Relaxed surfaces of BaPtP2O8 (C2/m)

Miller indices refer to the conventional cell with roughly a = 8.2 Å, b = 5.2 Å, c = 7.9 Å, beta = 94.3°. A slab's termination, or an adsorbate's site, needn't be the most stable one. Unless it was free, the lattice is the bulk crystal's, which may come from another functional.

A (20-1) slab (6 Ba, 48 O, 12 P and 6 Pt atoms), relaxed in r2SCAN+rVV10:
72
Lattice="8.7498 0 0 3.093 9.934 0 0 0 26.7782" pbc="T T F"
O 2.99 2.711 8.421
O 3.901 5.657 8.445
O 2.658 0.303 8.719
O 8.161 8.539 8.81
O 8.293 2.863 8.985
O 4.346 8.066 9.078
Pt 6.267 8.43 9.06
O 10.469 7.786 9.292
O 5.857 3.805 9.418
P 3.148 1.662 9.463
P 4.331 6.551 9.532
Ba 1.683 4.705 9.644
O 6.049 6.549 9.749
Ba 8.737 0.33 9.75
O 4.622 1.379 9.847
P 7.166 3.311 9.898
P 9.178 8.154 9.935
O 2.211 1.858 10.65
O 7.896 4.461 10.738
O 8.674 6.936 10.744
O 9.442 9.393 10.836
O 7.051 2.071 10.913
O 3.668 6.386 10.86
Pt 7.035 6.057 11.466
Pt 5.478 1.092 11.589
O 3.863 0.138 12.31
O 5.502 5.084 12.275
O 6.176 7.695 12.255
O 4.652 2.715 12.396
O 0.054 0.003 12.48
O 1.56 4.785 12.48
P 5.349 3.858 13.221
O 7.936 5.69 13.168
P 6.851 8.774 13.169
O 6.412 0.753 13.302
Ba 2.169 2.074 13.361
Ba 3.767 6.975 13.417
O 8.274 8.296 13.477
P 7.835 0.275 13.609
O 6.751 3.358 13.61
P 9.337 5.191 13.557
O 4.377 4.264 14.299
O 5.883 9.046 14.298
O 10.034 6.333 14.382
O 8.511 1.354 14.523
O 9.185 3.965 14.503
O 10.823 8.911 14.468
Pt 9.209 7.956 15.189
Pt 7.652 2.992 15.312
O 2.269 2.663 15.918
O 7.635 6.977 15.865
O 8.337 9.589 15.942
O 6.013 2.113 16.034
O 6.79 4.588 16.04
O 3.726 7.191 16.128
P 5.509 0.895 16.843
P 7.52 5.737 16.88
O 10.065 7.67 16.931
O 8.638 2.5 17.029
Ba 5.95 8.718 17.028
Ba 4.254 4.344 17.134
P 1.606 2.498 17.246
P 2.789 7.387 17.315
O 8.83 5.244 17.36
O 4.218 1.263 17.486
Pt 8.419 0.619 17.718
O 1.591 0.982 17.7
O 6.394 6.185 17.793
O 6.525 0.51 17.968
O 3.279 8.746 18.059
O 2.035 3.392 18.333
O 2.947 6.338 18.358

A (001) slab (4 Ba, 32 O, 8 P and 4 Pt atoms), relaxed in r2SCAN+rVV10:
48
Lattice="5.2022 0 0 0 7.9016 0 0 0 31.276" pbc="T T F"
Ba 0 7.893 8.264
O 2.601 6.944 8.738
O 0 2.374 8.91
P 0 3.184 10.195
O 1.257 4.11 10.195
O 3.946 4.11 10.195
P 2.601 7.276 10.229
O 1.337 0.273 10.402
O 3.866 0.273 10.402
O 2.601 6.238 11.312
O 0 2.406 11.531
Pt 2.601 4.3 11.658
Pt 0 0.461 11.87
O 2.601 2.375 12.064
O 0 6.397 12.071
O 1.271 4.541 13.158
O 3.932 4.541 13.158
O 1.346 0.622 13.323
O 3.856 0.622 13.323
P 0 5.442 13.263
P 2.601 1.57 13.357
O 2.601 2.227 14.713
O 0 6.027 14.663
Ba 2.601 4.807 15.549
Ba 0 0.747 15.727
O 0 3.328 16.563
O 2.601 7.429 16.613
P 0 3.985 17.919
P 2.601 0.112 18.013
O 1.255 4.932 17.953
O 3.947 4.932 17.953
O 1.331 1.013 18.119
O 3.872 1.013 18.119
O 0 3.179 19.212
O 2.601 7.059 19.205
Pt 2.601 5.093 19.406
Pt 0 1.254 19.618
O 2.601 3.149 19.745
O 0 7.218 19.964
O 1.264 5.281 20.874
O 3.938 5.281 20.874
P 0 6.18 21.047
O 1.345 1.444 21.081
O 3.858 1.444 21.081
P 2.601 2.37 21.081
O 2.601 3.18 22.366
O 0 6.512 22.538
Ba 2.601 5.563 23.012

A (201) slab (8 Ba, 64 O, 16 P and 8 Pt atoms), relaxed in r2SCAN+rVV10:
96
Lattice="9.4461 0 0 -2.865 10.0022 0 0 0 29.2662" pbc="T T F"
O 3.49 9.264 8.002
O 4.264 2.577 8.311
Ba 9.168 0.014 8.432
O 0.874 4.307 8.94
O 0.258 6.972 8.915
O -0.224 9.443 8.906
O 1.706 1.914 9.029
P 4.513 3.665 9.411
O 3.65 4.984 9.36
Pt 1.87 5.952 9.44
O -2.031 7.868 9.504
P 3.264 9.1 9.469
O -0.616 2.385 9.613
O 5.916 4.145 9.618
Pt 3.436 1.167 9.688
P 0.771 2.967 9.73
P -0.537 8.097 9.66
O 2.906 7.624 9.937
O 5.146 0.152 10.143
O 4.583 9.354 10.246
O 4.083 2.79 10.656
Ba 5.391 6.722 11.029
O 1.374 3.152 11.125
O -0.01 8.1 11.099
O 1.181 5.748 11.245
O 2.611 0.574 11.398
Ba 6.733 1.906 11.409
O -0.189 1.158 12.337
O -1.633 6.195 12.291
O -1.054 3.763 12.384
O 6.89 8.682 12.442
P 1.806 5.923 12.665
P 3.174 0.861 12.798
O 3.278 6.215 12.773
Pt 0.641 2.881 12.926
O 6.116 4.513 12.926
Pt -0.776 7.885 12.918
O 4.626 1.226 13.013
P 7.572 4.882 13.111
O 4.666 9.557 13.135
P 6.137 9.852 13.177
O 1.015 7.067 13.373
O 2.355 2.012 13.465
O 1.509 4.611 13.452
O 0.072 9.55 13.613
O 0.212 0.063 14.543
O -1.314 5.083 14.513
Ba 4.042 3.823 14.576
O -0.149 2.661 14.723
Ba 2.602 8.903 14.69
O -1.488 7.643 14.753
O 6.572 3.175 15.654
O 7.153 0.712 15.801
O 5.135 8.115 15.814
O 5.629 5.659 15.893
P 0.507 2.874 16.09
O 1.977 3.169 16.131
P -0.928 7.844 16.155
O 4.883 1.498 16.253
Pt 7.42 4.841 16.349
O 0.528 8.213 16.34
Pt 6.003 9.845 16.341
P 6.335 1.862 16.469
O 3.366 6.51 16.493
P 4.838 6.802 16.601
O -0.246 4.044 16.825
O 0.252 1.566 16.93
O -1.748 8.962 16.882
O -1.169 6.531 16.975
Ba 2.776 0.817 17.857
O 6.898 2.15 17.868
O 5.463 6.978 18.021
O 5.27 9.573 18.141
O 6.653 4.626 18.168
Ba 1.253 6.004 18.238
O 2.561 9.936 18.61
O 2.061 3.372 19.02
O 4.363 2.572 19.124
O 3.737 5.101 19.33
P 5.873 9.758 19.536
Pt 6.073 1.556 19.578
P 7.181 4.629 19.606
O 0.728 8.581 19.649
O 0.679 0.339 19.654
P 3.38 3.626 19.798
O -0.771 4.857 19.762
Pt 4.774 6.774 19.826
O 2.994 7.742 19.906
P 2.13 9.06 19.855
O 7.803 0.81 20.238
O 5.769 8.419 20.326
O 6.868 3.283 20.361
O 6.386 5.754 20.351
Ba 0.34 2.71 20.835
O 5.245 0.146 20.955
O 3.154 3.462 21.264

A (101) slab (4 Ba, 32 O, 8 P and 4 Pt atoms), relaxed in r2SCAN+rVV10:
48
Lattice="5.2022 0 0 0 11.6458 0 0 0 25.8966" pbc="T T F"
O 0 2.101 7.843
O 1.253 10.419 8.019
O 3.949 10.419 8.019
O 0 8.222 8.205
P 0 9.669 8.592
Pt 2.601 11.526 8.958
Ba 0 5.752 9.154
P 0 1.887 9.307
O 1.269 1.102 9.864
O 3.934 1.102 9.864
O 0 9.952 10.129
O 0 3.181 10.169
O 2.601 5.442 10.494
O 2.601 10.352 10.494
O 1.33 7.519 10.686
O 3.872 7.519 10.686
P 2.601 6.784 11.223
Ba 2.601 2.748 11.553
Pt 0 8.681 11.621
P 2.601 10.561 12.028
O 2.601 0.295 12.614
O 1.345 9.808 12.577
O 3.857 9.808 12.577
O 2.601 6.851 12.733
O 0 7.419 13.163
O 0 2.328 13.283
O 1.256 4.462 13.319
O 3.946 4.462 13.319
P 0 3.708 13.869
Pt 2.601 5.588 14.276
Ba 0 11.521 14.344
P 0 7.485 14.674
O 1.271 6.751 15.21
O 3.932 6.751 15.21
O 0 3.918 15.402
O 0 8.827 15.403
O 2.601 11.088 15.728
O 2.601 4.317 15.768
O 1.332 1.521 16.033
O 3.87 1.521 16.033
P 2.601 0.737 16.589
Ba 2.601 8.518 16.742
Pt 0 2.744 16.939
P 2.601 4.6 17.305
O 2.601 6.048 17.692
O 1.348 3.851 17.878
O 3.854 3.851 17.878
O 2.601 0.522 18.054

A (001) slab (6 Ba, 48 O, 12 P and 6 Pt atoms), relaxed in r2SCAN+rVV10 with the first 30 atoms held:
72
Lattice="5.2022 0 0 0 7.9016 0 0 0 39.014" pbc="T T F"
O 2.601 2.147 14.686
O 0 6.098 14.686
Ba 0 0.802 15.638
Ba 2.601 4.753 15.638
O 0 3.407 16.59
O 2.601 7.358 16.59
P 2.601 0.079 17.968
O 1.339 1.007 18.033
O 3.863 1.007 18.033
P 0 4.03 17.968
O 1.262 4.958 18.033
O 3.94 4.958 18.033
O 0 3.154 19.216
O 2.601 7.105 19.216
Pt 0 1.203 19.507
Pt 2.601 5.153 19.507
O 2.601 3.202 19.798
O 0 7.153 19.798
O 1.339 1.398 20.981
O 3.863 1.398 20.981
P 2.601 2.326 21.046
O 1.262 5.349 20.981
O 3.94 5.349 20.981
P 0 6.276 21.046
O 2.601 2.949 22.424
O 0 6.9 22.424
Ba 0 1.603 23.376
Ba 2.601 5.554 23.376
O 2.601 0.258 24.328
O 0 4.208 24.328
Ba 0 0.025 8.236
O 2.601 6.915 8.715
O 0 2.402 8.914
P 0 3.196 10.209
O 1.259 4.119 10.224
O 3.943 4.119 10.224
P 2.601 7.257 10.203
O 1.339 0.262 10.366
O 3.863 0.262 10.366
O 2.601 6.247 11.313
O 0 2.39 11.528
Pt 2.601 4.316 11.692
Pt 0 0.438 11.831
O 2.601 2.382 12.056
O 0 6.38 12.069
O 1.271 4.562 13.205
O 3.931 4.562 13.205
O 1.349 0.587 13.271
O 3.854 0.587 13.271
P 2.601 1.531 13.315
P 0 5.47 13.3
P 2.601 0.886 25.714
P 0 4.825 25.699
O 1.252 5.769 25.743
O 3.95 5.769 25.743
O 1.33 1.794 25.809
O 3.873 1.794 25.809
O 2.601 7.877 26.945
O 0 3.974 26.958
Pt 2.601 5.918 27.183
Pt 0 2.04 27.323
O 2.601 3.966 27.486
O 0 0.109 27.701
O 1.262 6.094 28.648
O 3.94 6.094 28.648
O 1.342 2.237 28.79
O 3.86 2.237 28.79
P 2.601 3.16 28.805
P 0 7 28.811
O 2.601 3.954 30.1
O 0 7.342 30.299
Ba 2.601 6.331 30.778

A (111) slab (6 Ba, 48 O, 12 P and 6 Pt atoms), relaxed in r2SCAN+rVV10:
72
Lattice="9.3585 0 0 -2.2149 9.1974 0 0 0 26.8861" pbc="T T F"
O -0.29 5.536 8.005
O 1.016 1.11 8.081
Pt 2.854 1.25 8.697
O 1.617 8.813 8.707
O 2.528 3.265 8.792
O 8.25 0.222 9.123
P 0.166 0.95 9.415
P -0.869 5.504 9.373
O 7.154 4.765 9.471
O 2.61 6.7 9.533
Ba 6.462 2.256 9.848
Ba 5.268 6.799 9.76
O -1.217 7.012 9.807
O -0.177 2.403 9.878
P 2.179 8.046 10.003
O 3.886 1.949 10.248
P 3.244 3.418 10.159
O 4.383 4.37 10.327
O 0.189 5.047 10.442
O 1.131 0.395 10.472
O 3.339 8.873 10.566
O 1.12 8.064 11.157
O 2.275 3.585 11.343
Pt -0.846 7.947 11.51
Pt 0.293 3.434 11.555
O 7.699 3.361 11.885
O 6.548 7.877 11.86
O 0.438 1.752 12.601
O -0.684 6.305 12.58
O 5.651 2.423 12.816
O 4.527 6.956 12.893
P 6.888 3.197 13.22
P 5.771 7.747 13.216
O -0.379 8.975 13.199
O 0.718 4.39 13.256
Ba 2.47 9.092 13.274
Ba 3.573 4.49 13.612
O 5.325 9.193 13.631
P 1.369 1.188 13.666
O 6.422 4.608 13.687
P 0.272 5.836 13.67
O 1.516 6.627 13.993
O 2.607 1.962 14.07
O 7.82 2.634 14.285
O 6.727 7.278 14.306
O 0.558 1.025 15.001
O -0.506 5.706 15.026
Pt 7.964 0.952 15.331
Pt 6.889 5.636 15.376
O 5.983 0.801 15.543
O 4.923 5.519 15.729
O 2.703 4.71 16.32
O 7.127 3.99 16.414
O 5.854 8.536 16.444
O 3.875 0.016 16.559
O 4.372 2.437 16.638
P 5.013 0.967 16.728
P 3.864 5.537 16.883
O 8.435 1.982 17.008
Ba 1.795 2.13 17.038
O 7.26 6.571 17.079
Ba 0.774 6.784 17.126
O 3.433 6.883 17.353
O -1.112 8.818 17.415
P 8.092 3.435 17.471
P 6.912 8.079 17.513
O 0.007 4.164 17.763
O 5.729 1.12 18.094
Pt 5.403 3.136 18.189
O 4.426 4.769 18.179
O 7.242 3.275 18.805
O 6.333 8.047 18.881

A (510) slab (7 Ba, 56 O, 14 P and 7 Pt atoms), relaxed in r2SCAN+rVV10:
84
Lattice="7.7794 0 0 0.4072 13.5862 0 0 0 26.0742" pbc="T T F"
O 5.608 10.22 6.946
O 4.472 12.658 7.394
O 6.396 0.029 7.704
Pt 4.131 10.798 7.781
O 3.544 8.907 8.025
P 4.969 0.096 8.138
O 4.167 1.441 8.116
Ba 7.654 10.495 8.562
O 4.281 4.29 8.764
O 2.49 11.342 8.831
P 2.934 8.393 9.339
O 1.464 8.63 9.421
O 3.414 6.955 9.59
O 2.099 0.097 9.691
O 6.733 4.165 9.729
O 5.384 13.456 9.716
P 5.215 4.067 9.87
Pt 3.655 1.31 10.098
Ba 7.466 1.499 10.103
P 2.322 12.207 10.132
O 2.167 2.656 10.431
O 5.091 2.586 10.525
O 3.688 9.29 10.487
O 6.284 9.428 10.577
O 0.881 12.042 10.59
O 4.976 5.057 11.119
O 3.428 11.835 11.123
O 2.023 5.04 11.196
P 5.014 9.093 11.304
Ba 7.38 6.15 11.524
Pt 3.502 6.318 11.497
P 1.94 3.549 11.685
O 5.032 7.623 11.778
O 1.961 7.568 11.946
O 3.518 0.791 12.014
O 0.511 3.355 12.161
O 6.155 0.589 12.426
O 4.924 10.029 12.541
O 3.061 3.291 12.685
O 1.988 10.031 12.667
P 4.724 0.5 12.917
Pt 3.483 11.313 13.037
Ba 7.372 11.313 13.037
P 1.834 8.539 13.157
O 3.497 5.749 13.39
O 4.977 12.595 13.407
O 2.041 12.597 13.533
O 0.403 8.45 13.648
O 6.047 5.684 13.913
O 4.597 1.471 14.128
O 3.04 8.249 14.06
O 1.526 1.417 14.296
P 4.618 5.49 14.389
Pt 3.056 2.721 14.577
Ba 6.958 2.889 14.55
P 1.951 13.533 14.77
O 4.535 4 14.878
O 1.582 3.982 14.955
O 3.537 10.791 14.951
O 1.467 6.453 15.55
O 6.084 10.584 15.484
O 0.681 13.198 15.497
O 4.391 6.384 15.644
O 3.277 13.336 15.587
P 4.643 10.418 15.942
Ba 6.872 7.54 15.971
Pt 2.903 7.73 15.976
P 1.343 4.972 16.204
O 7.605 4.875 16.346
O 4.459 8.943 16.384
O 1.581 9.17 16.358
O 3.144 2.084 16.484
O 5.094 0.41 16.653
P 3.624 0.646 16.735
O 4.475 11.283 17.243
O 2.277 4.75 17.31
Ba 7.091 12.131 17.513
P 1.589 8.943 17.936
O 3.014 0.133 18.049
O 2.391 7.599 17.958
Pt 2.834 11.828 18.294
O 7.942 9.011 18.371
O 2.493 9.968 18.68
O 1.357 12.406 19.128

A (314) slab (8 Ba, 64 O, 16 P and 8 Pt atoms), relaxed in r2SCAN+rVV10 with the first 44 atoms held:
96
Lattice="8.7464 0 0 0.7099 12.7352 0 0 0 28.9271" pbc="T T F"
P 8.186 2.166 12.222
O 4.477 4.17 12.183
O 6.641 2.411 12.326
Pt 1.253 4.83 12.322
O 4.612 7.25 12.318
Ba 1.608 11.198 12.322
P 3.066 7.495 12.422
O 6.776 5.491 12.46
O 8.468 0.887 12.978
O 8.893 3.316 13.019
O 7.001 8.211 13.053
O 7.426 10.64 13.094
P 4.081 4.032 13.65
O 0.372 6.036 13.611
Ba 5.539 0.329 13.75
Pt 5.894 6.697 13.75
O 9.253 9.117 13.745
O 2.536 4.277 13.754
P 7.708 9.361 13.85
O 2.671 7.357 13.888
O 4.363 2.754 14.406
O 4.788 5.183 14.447
O 2.895 10.077 14.48
O 3.321 12.506 14.521
O 5.013 7.902 15.039
P 8.722 5.899 15.077
Ba 1.434 2.196 15.177
O 7.177 6.143 15.182
Pt 1.789 8.563 15.177
O 5.148 10.983 15.173
O 7.312 9.224 15.316
P 3.602 11.228 15.277
O 0.257 4.62 15.833
O 7.252 1.638 15.949
O 0.683 7.049 15.875
O 7.537 11.944 15.908
P 4.617 7.765 16.505
O 0.908 9.769 16.467
O 0.332 0.114 16.601
Ba 6.075 4.062 16.605
O 3.072 8.01 16.61
Pt 6.43 10.429 16.605
P 7.534 0.359 16.705
O 3.207 11.09 16.744
O 0.945 10.157 8.39
O 1.757 2.748 8.864
O 2.269 5.216 8.972
O 7.4 11.153 9.118
O 2.957 0.266 9.246
O 4.07 3.468 9.442
P 8.839 10.817 9.444
P 2.562 3.898 9.584
Ba 1.079 7.629 9.568
Pt 1.118 1.122 9.719
O 0.804 12.126 10.099
O 6.385 4.6 10.193
O 7.053 7.019 10.317
P 3.454 0.244 10.716
O 8.407 2.143 10.675
O 8.801 9.838 10.677
Ba 6.105 9.511 10.806
Pt 5.375 3.037 10.854
O 8.719 5.33 10.885
P 7.189 5.679 10.994
O 2.187 3.646 11.07
O 4.598 1.189 11.153
O 4.473 11.642 11.326
O 2.097 0.802 11.382
O 2.342 6.344 11.636
O 2.777 8.749 11.633
O 4.907 6.511 17.294
O 5.342 8.915 17.291
O 4.876 1.723 17.545
O 3.21 3.618 17.601
O 2.375 1.336 17.774
P 9.241 9.58 17.933
O 5.496 11.614 17.857
O 7.711 9.93 18.042
Ba 1.578 5.749 18.121
Pt 2.308 12.223 18.073
P 3.52 2.281 18.211
O 7.313 0.382 18.252
O 7.629 5.422 18.25
O 0.63 8.241 18.61
O 1.298 10.66 18.734
O 6.879 3.134 18.828
Pt 5.855 1.402 19.209
P 5.121 11.361 19.344
Ba 6.604 7.631 19.359
P 7.591 4.443 19.483
O 3.614 11.792 19.485
O 4.016 2.259 19.682
O 0.283 4.107 19.81
O 5.415 10.044 19.955
O 5.927 12.512 20.063
O 6.738 5.103 20.537

A (314) slab (12 Ba, 96 O, 24 P and 12 Pt atoms), relaxed in r2SCAN+rVV10 with the first 44 atoms held:
144
Lattice="8.7464 0 0 0.7099 12.7352 0 0 0 34.6383" pbc="T T F"
O 5.013 7.902 15.039
P 8.722 5.899 15.077
Ba 1.434 2.196 15.177
O 7.177 6.143 15.182
Pt 1.789 8.563 15.177
O 5.148 10.983 15.173
O 7.312 9.224 15.316
P 3.602 11.228 15.277
O 0.257 4.62 15.833
O 7.252 1.638 15.949
O 0.683 7.049 15.875
O 7.537 11.944 15.908
P 4.617 7.765 16.505
O 0.908 9.769 16.467
O 0.332 0.114 16.601
Ba 6.075 4.062 16.605
O 3.072 8.01 16.61
Pt 6.43 10.429 16.605
P 7.534 0.359 16.705
O 3.207 11.09 16.744
O 2.722 1.075 17.336
O 4.899 6.486 17.261
O 5.324 8.915 17.302
O 3.147 3.504 17.377
P 9.258 9.631 17.933
O 5.549 11.635 17.895
O 4.974 1.981 18.029
Ba 1.97 5.928 18.033
O 7.713 9.876 18.037
Pt 2.325 12.296 18.033
P 3.429 2.225 18.133
O 7.138 0.221 18.172
O 0.793 8.353 18.689
O 1.219 10.782 18.73
O 7.363 2.941 18.764
O 7.788 5.37 18.805
O 0.734 0.766 19.322
P 5.153 11.498 19.361
Pt 6.256 1.427 19.461
O 0.868 3.847 19.457
Ba 6.611 7.795 19.461
O 3.608 11.742 19.465
O 3.033 2.088 19.599
P 8.07 4.091 19.561
O 0.805 10.056 8.373
O 1.665 2.74 8.809
O 2.183 5.22 8.87
O 3.012 0.308 9.27
O 4.005 3.487 9.316
O 7.486 11.348 9.279
P 2.492 3.903 9.474
Ba 1.059 7.637 9.533
P 8.883 10.811 9.496
Pt 1.13 1.07 9.671
O 6.282 4.752 10.106
O 1.14 11.948 10.082
O 7.123 7.093 10.31
O 8.272 1.98 10.488
Pt 5.324 3.143 10.736
O 8.817 9.835 10.729
P 3.462 0.317 10.754
O 8.672 5.243 10.822
Ba 6.122 9.603 10.797
P 7.179 5.727 10.945
O 2.19 3.677 10.981
O 4.566 1.32 11.167
O 2.064 0.82 11.378
O 4.546 11.749 11.403
O 2.293 6.399 11.635
O 2.806 8.792 11.652
P 8.085 2.12 12.03
O 4.467 4.231 12.091
O 6.634 2.657 12.186
Pt 1.245 4.811 12.255
O 4.617 7.248 12.291
O 6.801 5.555 12.423
P 3.076 7.52 12.413
Ba 1.555 11.192 12.485
O 8.197 0.836 12.829
O 0.298 3.112 12.769
O 6.945 8.264 13.042
O 7.423 10.675 13.158
P 4.091 4.023 13.585
O 0.367 5.989 13.612
Ba 5.585 0.346 13.691
O 2.563 4.294 13.685
Pt 5.896 6.714 13.725
O 9.23 9.066 13.749
O 2.691 7.374 13.889
P 7.698 9.364 13.857
O 4.364 2.703 14.261
O 4.835 5.135 14.383
O 2.917 10.061 14.496
O 3.313 12.507 14.523
O 5.442 10.218 20.115
O 5.839 12.664 20.142
O 3.21 4.855 20.256
O 3.682 7.287 20.377
O 5.354 2.616 20.749
P 0.348 0.626 20.781
O 7.562 0.925 20.89
Pt 2.15 3.276 20.914
Ba 2.461 9.645 20.947
O 7.678 4.002 21.027
O 5.483 5.696 20.954
P 3.954 5.968 21.053
O 1.333 12.05 21.481
O 1.101 1.726 21.596
O 8.595 9.154 21.809
O 7.748 6.878 21.869
P 4.969 2.47 22.226
O 1.245 4.435 22.216
Ba 7.2 11.534 22.153
O 3.429 2.742 22.348
Pt 6.8 5.179 22.384
O 3.579 5.76 22.548
O 1.412 7.333 22.452
P 8.707 7.871 22.608
O 5.239 1.198 22.987
O 5.753 3.591 23.004
O 4.21 10.976 23.236
O 5.982 9.171 23.26
O 3.48 8.67 23.471
P 0.866 4.263 23.693
O 5.856 6.313 23.658
Ba 1.924 0.388 23.841
O 8.12 4.747 23.816
O 7.975 0.155 23.91
Pt 2.721 6.847 23.903
P 4.583 9.673 23.884
O 8.52 8.01 24.15
O 0.922 2.897 24.329
O 1.763 5.238 24.532
O 7.616 10.777 24.557
Pt 6.915 8.921 24.968
Ba 6.987 2.353 25.106
P 8.619 11.914 25.142
P 5.553 6.087 25.164
O 4.04 6.503 25.322
O 5.034 9.682 25.368
O 1.269 11.377 25.359
O 5.863 4.77 25.769
O 6.38 7.25 25.829
O 7.951 12.67 26.265
